Relaxed structures: Fm-3m Cu(111) on Fm-3m ThO2(111)

7 cells of Cu(111) on 3 of ThO2(111), with [12-3] along [1-21]; the film is strained by +2.5% and +2.5% in the plane and −1.7% along its normal. The learned potential PET-MAD placed the film on the substrate, for up to three pairs of terminations. DFT then relaxed up to 6 Å on each side of the interface, with the rest of the substrate held and the rest of the film rigid, and the same atoms of each slab alone.

The interface (Cu42O36Th18), relaxed in r2SCAN+rVV10:
96
Lattice="0 6.8458 0 -5.9287 -3.4229 0 0 0 43.2" pbc="T T F"
O -3.957 0.001 6.783
O -0.005 0.001 6.783
O -1.981 3.424 6.783
Th -3.955 -2.283 7.519
Th -1.979 1.14 7.519
Th -0.003 4.563 7.519
O -1.977 -1.138 8.36
O -3.954 2.284 8.36
O -0.001 2.284 8.36
O -3.952 -2.282 9.87
O -1.976 1.141 9.87
O 0 4.563 9.87
Th -1.978 -1.141 10.688
Th -3.955 2.282 10.688
Th -0.002 2.282 10.688
O -3.952 0 11.505
O 0 0 11.505
O -1.976 3.423 11.505
O -1.976 -1.141 13.118
O -3.952 2.282 13.118
O 0 2.282 13.118
Th -3.952 0 13.925
Th 0 0 13.925
Th -1.976 3.423 13.925
O -3.952 -2.282 14.732
O -1.976 1.141 14.732
O 0 4.564 14.732
O -3.952 0 16.345
O 0 0 16.345
O -1.976 3.423 16.345
Th -3.952 -2.282 17.152
Th -1.976 1.141 17.152
Th 0 4.564 17.152
O -1.976 -1.141 17.959
O -3.952 2.282 17.959
O 0 2.282 17.959
O -1.975 1.14 19.571
O -3.953 4.562 19.571
O -0.001 4.565 19.571
Th -3.954 2.29 20.377
Th -0.007 2.276 20.377
Th -1.968 5.701 20.377
O -3.953 -0.001 21.183
O -1.977 3.422 21.195
O 0 6.845 21.203
O -3.945 2.306 22.764
O -0.027 2.274 22.763
O -1.958 5.684 22.764
Th -3.952 -0.002 23.543
Th -1.977 3.421 23.589
Th -0.001 6.844 23.611
O -3.964 -2.246 24.322
O -5.891 1.128 24.324
O -2.005 1.112 24.325
Cu -4.237 -1.573 26.337
Cu -2.475 0.517 26.343
Cu -5.171 1 26.338
Cu -0.827 2.435 26.589
Cu -3.403 2.882 26.59
Cu -1.727 4.888 26.59
Cu -0.006 6.827 26.681
Cu -3.963 -0.017 28.311
Cu -5.608 -1.941 28.53
Cu -1.475 -0.478 28.529
Cu -2.256 1.921 28.522
Cu -4.808 2.369 28.531
Cu -0.566 3.915 28.519
Cu -3.141 4.382 28.52
Cu -2.87 -0.977 30.5
Cu -5.36 -0.476 30.501
Cu -1.132 0.98 30.52
Cu -3.681 1.433 30.503
Cu -1.994 3.416 30.514
Cu -4.534 3.886 30.519
Cu -0.318 5.379 30.518
Cu -4.25 -1.469 32.53
Cu -0.015 -0.002 32.53
Cu -2.556 0.487 32.53
Cu -5.096 0.976 32.53
Cu -0.862 2.443 32.53
Cu -3.403 2.932 32.53
Cu -1.709 4.888 32.53
Cu -5.666 -1.965 34.532
Cu -1.431 -0.498 34.532
Cu -3.972 -0.009 34.532
Cu -2.278 1.947 34.532
Cu -4.819 2.436 34.532
Cu -0.584 3.903 34.532
Cu -3.125 4.392 34.532
Cu -2.842 -0.986 36.522
Cu -5.383 -0.497 36.522
Cu -1.148 0.97 36.522
Cu -3.689 1.459 36.522
Cu -1.995 3.415 36.522
Cu -4.536 3.904 36.522
Cu -0.301 5.371 36.522

The strained slab of Fm-3m Cu(111) alone (Cu42), relaxed in r2SCAN+rVV10:
42
Lattice="0 6.8458 0 -5.9287 -3.4229 0 0 0 23.04" pbc="T T F"
Cu -4.251 -1.486 6.53
Cu -2.557 0.47 6.53
Cu -5.098 0.958 6.53
Cu -0.863 2.425 6.53
Cu -3.404 2.914 6.53
Cu -1.71 4.87 6.53
Cu -0.016 6.826 6.53
Cu -5.663 -1.976 8.518
Cu -1.429 -0.509 8.518
Cu -3.969 -0.02 8.518
Cu -2.275 1.936 8.518
Cu -4.816 2.425 8.518
Cu -0.582 3.892 8.518
Cu -3.122 4.381 8.518
Cu -2.842 -0.998 10.518
Cu -5.382 -0.51 10.518
Cu -1.148 0.957 10.518
Cu -3.688 1.446 10.518
Cu -1.995 3.402 10.518
Cu -4.535 3.891 10.518
Cu -0.301 5.358 10.518
Cu -4.253 -1.488 12.519
Cu -2.559 0.468 12.519
Cu -5.1 0.957 12.519
Cu -0.865 2.424 12.519
Cu -3.406 2.913 12.519
Cu -1.712 4.869 12.519
Cu -0.018 6.825 12.519
Cu -5.669 -1.983 14.52
Cu -1.435 -0.516 14.52
Cu -3.975 -0.027 14.52
Cu -2.281 1.928 14.52
Cu -4.822 2.417 14.52
Cu -0.588 3.885 14.52
Cu -3.128 4.373 14.52
Cu -2.846 -1.004 16.51
Cu -5.387 -0.516 16.51
Cu -1.152 0.951 16.51
Cu -3.693 1.44 16.51
Cu -1.999 3.396 16.51
Cu -4.54 3.885 16.51
Cu -0.305 5.352 16.51
